Relaxed point defects in KBa3MgTa3N8 (P21/c)

Each is one defect in a periodic cell, named by the atoms that it adds and removes. Nearby atoms may have rearranged, and its site needn't be the most stable one. Unless it was free, the lattice is the bulk crystal's, which may come from another functional.

Ta in place of one Mg atom (Ba24K8Mg7N64Ta25, charge +3), loosely relaxed in r2SCAN:
128
Lattice="11.8548 0 -0.0008 0 11.9948 0 -0.2337 0 16.4497" pbc="T T T"
N 9.483 3.822 0.209
N 3.466 3.885 0.411
N 5.446 8.778 0.546
N 11.372 8.733 0.578
Ba 10.256 11.117 0.696
Ba 4.428 11.179 0.743
Ta 1.692 3.452 1.044
Mg 7.636 3.524 1.088
Ta 1.319 8.873 1.108
Ta 7.242 8.904 1.13
Ba 10.246 6.323 1.194
Ba 4.462 6.375 1.253
N 1.649 10.851 1.328
N 7.542 10.888 1.298
N 0.858 4.931 1.983
N 1.743 1.842 2.141
N 6.732 5.036 2.092
N 7.779 1.803 2.259
Ta 1.317 0.049 2.82
Ba 10.424 2.917 2.761
Ba 4.882 3.007 2.77
N 1.641 7.9 2.825
Ta 7.292 0.071 2.856
N 7.507 7.971 2.86
N 11.259 0.068 3.132
N 5.344 0.156 3.145
Ta 1.607 6.069 3.405
Ta 7.503 6.109 3.437
K 10.028 9.044 3.49
K 4.1 9.092 3.51
N 3.422 5.483 3.781
N 9.363 5.494 3.767
N 8.328 11.474 4.437
N 2.377 11.587 4.382
Ta 10.181 0.088 4.805
Ta 4.253 0.161 4.785
K 1.637 2.968 4.862
K 7.587 3.01 4.924
N 0.525 5.965 5.005
N 6.439 6.012 5.084
N 10.155 1.94 5.387
N 4.252 2.015 5.354
Ta 4.496 6.025 5.394
Ta 10.431 6.009 5.369
Ba 1.059 8.874 5.605
Ba 6.991 8.898 5.618
N 10.085 7.749 5.982
N 4.1 7.762 5.97
N 5.009 11.016 6.07
N 10.98 10.971 6.083
N 10.123 4.852 6.917
Ba 7.295 0.227 7.043
N 4.202 4.877 6.952
Ba 1.367 0.225 7.062
Ta 4.518 2.898 7.122
Ta 10.434 2.877 7.122
Mg 4.117 9.497 7.101
Mg 10.059 9.489 7.128
Ba 1.466 5.127 7.539
N 0.383 2.748 7.649
N 6.32 2.747 7.646
Ba 7.395 5.143 7.575
N 2.282 9.793 7.915
N 8.236 9.816 7.974
N 3.422 2.149 8.492
N 9.336 2.151 8.505
N 5.324 9.248 8.766
N 11.252 9.258 8.818
Ba 4.232 6.864 8.939
Ba 10.171 6.861 8.916
Mg 1.597 2.484 9.321
Mg 7.501 2.479 9.341
Ta 1.206 9.093 9.329
Ta 7.11 9.099 9.346
Ba 4.278 11.718 9.436
N 1.476 7.11 9.501
Ba 10.191 11.71 9.455
N 7.426 7.129 9.554
N 0.675 0.931 10.257
N 6.549 0.974 10.335
N 1.627 4.216 10.462
N 7.542 4.219 10.464
Ba 10.585 3.069 10.816
Ba 4.614 3.086 10.859
Ta 1.203 5.949 11.055
Ta 7.135 5.941 11.088
N 1.587 10.019 11.051
N 7.336 10.016 11.101
N 5.183 5.907 11.384
N 11.108 5.919 11.361
Ta 1.457 11.877 11.601
K 9.855 8.92 11.664
K 4.111 8.989 11.684
Ta 7.326 11.88 11.653
N 9.181 0.508 11.997
N 3.269 0.577 12.038
N 2.264 6.519 12.648
N 8.203 6.43 12.703
K 1.582 2.953 12.991
K 7.566 2.962 12.973
Ta 4.113 5.913 13.02
Ta 10.063 5.859 13.018
N 0.311 11.882 13.21
N 6.28 11.951 13.332
Ta 4.334 0.016 13.609
N 10.149 3.986 13.626
Ta 10.235 11.95 13.563
N 4.067 4.071 13.705
Ba 0.97 9.062 13.667
Ba 6.908 9.127 13.841
N 9.795 10.238 14.21
N 3.831 10.315 14.242
N 10.846 7.003 14.295
N 4.899 7.057 14.293
N 9.992 1.152 15.134
Ba 1.246 5.883 15.133
N 4.016 1.195 15.173
Ba 7.131 5.781 15.205
Ta 10.367 3.075 15.331
Mg 9.941 8.502 15.317
Mg 3.977 8.553 15.319
Ta 4.352 3.124 15.381
Ba 1.331 0.514 15.572
Ba 7.267 0.885 15.736
N 0.421 3.132 15.888
N 6.13 3.27 15.92
N 8.137 8.149 16.229
N 2.158 8.169 16.155

Ta in place of one Mg atom (Ba24K8Mg7N64Ta25, charge +2, atomic moments summing to 0.5 μB), loosely relaxed in r2SCAN:
128
Lattice="11.8548 0 -0.0008 0 11.9948 0 -0.2337 0 16.4497" pbc="T T T"
N 9.466 3.822 0.22
N 3.495 3.931 0.41
N 5.453 8.792 0.536
N 11.366 8.708 0.579
Ba 10.317 11.137 0.679
Ba 4.397 11.187 0.723
Ta 1.727 3.465 1.032
Mg 7.633 3.516 1.09
Ta 1.317 8.85 1.105
Ta 7.248 8.907 1.121
Ba 10.261 6.298 1.186
Ba 4.442 6.4 1.268
N 7.569 10.889 1.285
N 1.663 10.808 1.387
N 0.848 4.903 2.024
N 1.746 1.823 2.104
N 6.734 5.04 2.089
N 7.769 1.804 2.268
Ba 10.451 2.902 2.737
Ta 1.324 0.05 2.836
Ta 7.297 0.064 2.849
Ba 4.894 3.011 2.761
N 1.639 7.88 2.828
N 7.492 7.979 2.862
N 5.347 0.138 3.142
N 11.262 0.068 3.148
Ta 1.6 6.056 3.421
Ta 7.504 6.115 3.431
K 10.024 9.047 3.467
K 4.081 9.116 3.495
N 3.424 5.47 3.795
N 9.366 5.505 3.764
N 8.324 11.475 4.442
N 2.387 11.608 4.415
Ta 10.178 0.089 4.809
Ta 4.266 0.168 4.79
K 1.653 2.96 4.844
K 7.606 3.024 4.905
N 0.524 5.974 5.032
N 6.443 6.013 5.081
N 10.15 1.943 5.39
N 4.272 2.027 5.351
Ta 4.5 6.028 5.394
Ta 10.427 6.014 5.371
Ba 1.054 8.874 5.597
Ba 6.991 8.91 5.609
N 4.104 7.77 5.962
N 10.075 7.754 5.983
N 5.019 11.025 6.083
N 10.978 10.972 6.088
N 10.113 4.852 6.915
Ba 7.307 0.237 7.042
N 4.212 4.885 6.959
Ba 1.357 0.221 7.073
Ta 4.528 2.905 7.121
Ta 10.436 2.878 7.123
Mg 4.119 9.501 7.1
Mg 10.056 9.491 7.13
Ba 1.471 5.127 7.537
N 0.39 2.755 7.637
N 6.33 2.752 7.644
Ba 7.393 5.147 7.572
N 2.279 9.783 7.91
N 8.231 9.819 7.969
N 9.345 2.149 8.511
N 3.427 2.155 8.488
N 5.32 9.25 8.771
N 11.246 9.256 8.824
Ba 4.227 6.871 8.943
Ba 10.169 6.856 8.917
Mg 1.597 2.484 9.316
Mg 7.508 2.481 9.343
Ta 1.202 9.089 9.329
Ta 7.11 9.101 9.345
Ba 4.274 11.718 9.439
N 1.471 7.104 9.501
Ba 10.183 11.706 9.472
N 7.426 7.13 9.552
N 0.675 0.923 10.234
N 6.549 0.973 10.323
N 1.62 4.207 10.467
N 7.544 4.219 10.462
Ba 10.59 3.056 10.837
Ba 4.615 3.071 10.863
N 1.59 10.012 11.045
Ta 1.198 5.943 11.057
Ta 7.13 5.94 11.085
N 7.356 10.024 11.09
N 5.177 5.899 11.371
N 11.101 5.912 11.354
Ta 1.455 11.873 11.59
K 9.875 8.912 11.672
K 4.097 8.981 11.696
Ta 7.325 11.889 11.653
N 9.17 0.532 12.008
N 3.274 0.574 12.016
N 2.263 6.509 12.644
N 8.189 6.431 12.7
K 1.593 2.924 13.021
K 7.561 2.966 12.982
Ta 4.113 5.905 13.014
Ta 10.053 5.863 13.011
N 0.308 11.892 13.182
N 6.262 11.951 13.318
Ta 4.312 0.008 13.607
N 10.132 3.996 13.621
Ta 10.236 11.934 13.573
N 4.08 4.064 13.698
Ba 0.967 9.125 13.716
Ba 6.915 9.132 13.832
N 9.754 10.217 14.182
N 3.828 10.296 14.229
N 10.836 7.015 14.28
N 4.903 7.055 14.277
N 10.027 1.146 15.13
Ba 1.228 5.884 15.111
N 4.023 1.186 15.17
Ba 7.118 5.772 15.212
Ta 10.358 3.092 15.336
Mg 3.982 8.543 15.314
Mg 9.927 8.503 15.321
Ta 4.35 3.116 15.382
Ba 1.247 0.567 15.664
Ba 7.289 0.871 15.716
N 0.403 3.19 15.897
N 6.13 3.252 15.921
N 2.178 8.133 16.171
N 8.125 8.123 16.224

K in place of one Ba atom (Ba47K17Mg16N128Ta48, charge -1), relaxed in r2SCAN:
256
Lattice="11.8548 -11.9948 -0.0008 -11.8548 -11.9948 0.0008 -11.6211 0 -16.4489" pbc="T T T"
N -8.103 -20.157 -16.189
N -14.023 -20.132 -16.183
N -14.009 -8.162 -16.186
N -8.096 -8.144 -16.198
N -18.043 -15.261 -15.866
N -12.129 -15.266 -15.861
N -6.169 -15.298 -15.872
N -12.11 -3.27 -15.877
Ba -19.121 -12.87 -15.758
Ba -13.161 -12.859 -15.75
Ba -1.34 -12.864 -15.766
K -7.235 -12.808 -15.739
Mg -9.918 -8.493 -15.351
Mg -3.995 -8.498 -15.353
Mg -9.931 -20.482 -15.346
Ta -16.237 -15.113 -15.334
Ta -10.321 -15.109 -15.337
Ta -4.387 -15.114 -15.335
Mg -15.84 -8.485 -15.347
Ta -10.31 -3.122 -15.333
Ba -13.125 -17.734 -15.223
Ba -7.209 -17.715 -15.24
N -15.924 -13.137 -15.163
N -10.056 -13.134 -15.157
Ba -7.191 -5.759 -15.218
Ba -13.137 -5.741 -15.234
N -9.999 -1.144 -15.163
N -4.007 -13.151 -15.123
N -10.842 -18.985 -14.318
N -16.762 -6.987 -14.327
N -10.831 -6.981 -14.333
N -4.903 -6.993 -14.32
N -9.888 -22.227 -14.227
N -15.81 -10.232 -14.229
N -9.879 -10.226 -14.22
N -3.957 -10.235 -14.225
Ba -6.879 -9.152 -13.854
Ba -18.727 -9.073 -13.83
Ba -12.787 -9.088 -13.825
Ba -0.959 -9.092 -13.829
N -15.949 -16.022 -13.588
N -10.029 -16.021 -13.591
N -4.101 -16.026 -13.583
Ta -16.222 -11.963 -13.614
Ta -10.286 -11.962 -13.609
Ta -4.357 -11.97 -13.601
Ta 1.558 -11.964 -13.615
N -10.028 -4.021 -13.581
N -18.172 -11.938 -13.322
N -12.239 -11.922 -13.304
N -6.289 -11.942 -13.257
N -0.39 -11.94 -13.317
K -7.492 -14.855 -13.134
Ta -10.043 -17.88 -13.017
Ta -4.118 -17.882 -13.015
K -13.422 -14.951 -12.994
K -1.595 -14.944 -13.004
Ta -10.044 -5.885 -13.017
Ta -4.114 -5.89 -13.013
K -7.501 -2.963 -12.996
N -14.113 -18.492 -12.657
N -8.189 -18.498 -12.667
N -14.114 -6.498 -12.661
N -8.189 -6.492 -12.661
N -15.163 -12.492 -12.015
N -9.23 -12.496 -12.005
N -3.297 -12.489 -11.992
N 2.62 -12.491 -12.017
K -9.932 -20.952 -11.694
Ta -19.235 -11.876 -11.667
Ta -13.307 -11.875 -11.659
Ta -1.447 -11.876 -11.657
K -15.854 -8.957 -11.696
K -9.92 -8.957 -11.693
K -4.018 -8.968 -11.694
Ta -7.377 -11.873 -11.635
N -11.1 -17.935 -11.356
N -5.182 -17.935 -11.359
N -11.105 -5.948 -11.36
N -5.176 -5.942 -11.356
N -7.402 -22.008 -11.095
Ta -13.05 -17.956 -11.063
Ta -7.131 -17.944 -11.077
N -13.337 -10.011 -11.088
N -7.409 -9.999 -11.089
N -1.47 -10.01 -11.09
Ta -13.054 -5.965 -11.067
Ta -7.125 -5.965 -11.065
Ba -10.521 -15.078 -10.879
Ba -4.653 -15.069 -10.879
Ba -10.559 -3.09 -10.86
Ba -4.621 -3.093 -10.859
N -13.463 -16.223 -10.456
N -7.538 -16.203 -10.48
N -1.605 -16.224 -10.461
N -7.533 -4.231 -10.457
N -6.589 -0.98 -10.357
N -12.513 -12.971 -10.347
N -0.654 -12.971 -10.343
N -6.593 -12.947 -10.297
N -7.423 -19.118 -9.523
Ba -16.154 -11.739 -9.45
N -13.35 -7.134 -9.511
N -7.42 -7.13 -9.507
N -1.489 -7.13 -9.509
Ta -7.115 -21.097 -9.351
Ba -10.224 -11.743 -9.448
Ba -4.288 -11.735 -9.448
Ba 1.633 -11.736 -9.449
Mg -13.423 -14.48 -9.337
Mg -7.507 -14.477 -9.331
Mg -1.583 -14.479 -9.343
Ta -13.045 -9.112 -9.342
Ta -7.114 -9.109 -9.34
Ta -1.185 -9.108 -9.343
Mg -7.504 -2.485 -9.341
Ba -10.16 -18.868 -8.919
Ba -4.236 -18.864 -8.925
Ba -10.159 -6.881 -8.922
Ba -4.229 -6.876 -8.919
N -5.313 -21.254 -8.81
N -11.241 -9.268 -8.806
N -5.31 -9.262 -8.804
N 0.618 -9.261 -8.806
N -15.255 -14.155 -8.496
N -9.335 -14.159 -8.484
N -3.411 -14.158 -8.498
N 2.522 -14.154 -8.499
N -14.147 -9.844 -7.959
N -8.216 -9.838 -7.955
N -2.286 -9.838 -7.958
N 3.639 -9.83 -7.967
N -0.384 -14.734 -7.654
N -6.307 -2.739 -7.654
N -12.239 -14.731 -7.638
N -6.311 -14.741 -7.639
Ba -7.392 -17.121 -7.538
Ba -1.463 -17.12 -7.54
Ba -7.39 -5.126 -7.534
Ba -1.458 -5.126 -7.534
Mg -4.122 -21.513 -7.118
Ta -10.437 -14.885 -7.101
Ta -4.505 -14.888 -7.109
Ta 1.418 -14.885 -7.117
Mg -10.046 -9.519 -7.116
Mg -4.115 -9.514 -7.115
Mg 1.813 -9.514 -7.115
Ta -4.504 -2.892 -7.114
Ba -13.251 -12.259 -6.999
Ba -7.31 -12.251 -7.014
Ba -1.392 -12.26 -7.006
Ba 4.539 -12.25 -7.015
N -10.13 -16.864 -6.937
N -4.192 -16.865 -6.943
N 1.724 -16.864 -6.947
N -4.194 -4.869 -6.938
N -5.033 -23.021 -6.101
N -10.96 -11.02 -6.095
N -5.026 -11.017 -6.093
N 0.891 -11.019 -6.108
N -4.09 -19.771 -5.995
N -10.017 -7.775 -6
N -4.095 -7.772 -5.993
N 1.845 -7.773 -5.99
Ba -1.074 -20.911 -5.595
Ba -6.993 -8.904 -5.589
Ba -1.057 -8.918 -5.591
Ba 4.856 -8.91 -5.592
Ta -4.494 -18.034 -5.391
Ta 1.427 -18.036 -5.395
N -10.154 -13.979 -5.352
N -4.212 -13.98 -5.365
N 1.699 -13.978 -5.373
Ta -4.495 -6.037 -5.383
Ta 1.432 -6.039 -5.383
N -4.216 -1.996 -5.366
N -0.523 -18.06 -5.102
N -6.444 -18.043 -5.109
N -0.518 -6.059 -5.096
N -6.443 -6.045 -5.089
K -7.62 -15.026 -4.769
K -1.679 -15.039 -4.761
K 4.226 -15.044 -4.783
Ta -10.168 -12.115 -4.783
Ta -4.231 -12.118 -4.787
Ta 1.692 -12.114 -4.798
Ta 7.61 -12.13 -4.791
K -1.701 -3.05 -4.756
N 3.546 -11.492 -4.474
N -14.245 -11.514 -4.437
N -8.31 -11.508 -4.436
N -2.375 -11.509 -4.438
N -3.436 -17.502 -3.793
N 2.482 -17.507 -3.799
N -3.435 -5.522 -3.78
N 2.494 -5.496 -3.791
K -10.047 -9.036 -3.455
K -4.12 -21.061 -3.443
Ta -7.5 -18.097 -3.448
Ta -1.581 -18.117 -3.442
K 1.82 -9.063 -3.432
K -4.102 -9.036 -3.446
Ta -7.513 -6.103 -3.433
Ta -1.573 -6.126 -3.435
N -5.295 -12.061 -3.132
N 6.539 -12.096 -3.143
N -11.233 -12.045 -3.128
N 0.641 -12.05 -3.135
N -1.597 -19.979 -2.867
Ta 4.582 -12.044 -2.862
N -7.516 -7.969 -2.86
N -1.563 -7.99 -2.87
N 4.347 -7.961 -2.883
Ta -13.186 -12.034 -2.836
Ta -7.245 -12.037 -2.84
Ta -1.308 -12.036 -2.839
Ba -10.675 -14.911 -2.621
Ba -4.737 -14.913 -2.631
Ba 1.212 -14.904 -2.632
Ba 7.077 -14.919 -2.618
N 4.121 -13.776 -2.303
N -7.656 -13.767 -2.224
N -1.719 -13.769 -2.23
N -1.723 -1.776 -2.231
N -6.698 -17.003 -2.14
N -0.788 -17.02 -2.134
N 5.102 -16.983 -2.123
N -0.777 -5.022 -2.132
N 4.299 -10.824 -1.352
N -1.659 -22.858 -1.29
N -7.544 -10.865 -1.292
N -1.63 -10.869 -1.294
Ba -4.415 -18.261 -1.225
Ba 1.506 -18.253 -1.226
Ba 1.51 -6.271 -1.221
Ba -4.454 -6.236 -1.208
Ta -1.32 -20.886 -1.117
Mg -7.618 -15.515 -1.105
Mg -1.689 -15.511 -1.107
Mg 4.212 -15.434 -1.063
Ta -7.232 -8.887 -1.119
Ta -1.286 -8.9 -1.12
Ta 4.627 -8.873 -1.138
Mg -1.698 -3.52 -1.112
Ba 1.67 -11.185 -0.662
Ba 7.42 -11.19 -0.673
Ba -10.276 -11.13 -0.691
Ba -4.343 -11.132 -0.692
N 0.486 -20.747 -0.581
N 0.516 -8.765 -0.587
N -5.429 -8.739 -0.578
N 6.432 -8.748 -0.592
N 2.378 -15.87 -0.273
N -3.524 -15.847 -0.273
N -3.515 -3.855 -0.272
N 2.411 -3.855 -0.266
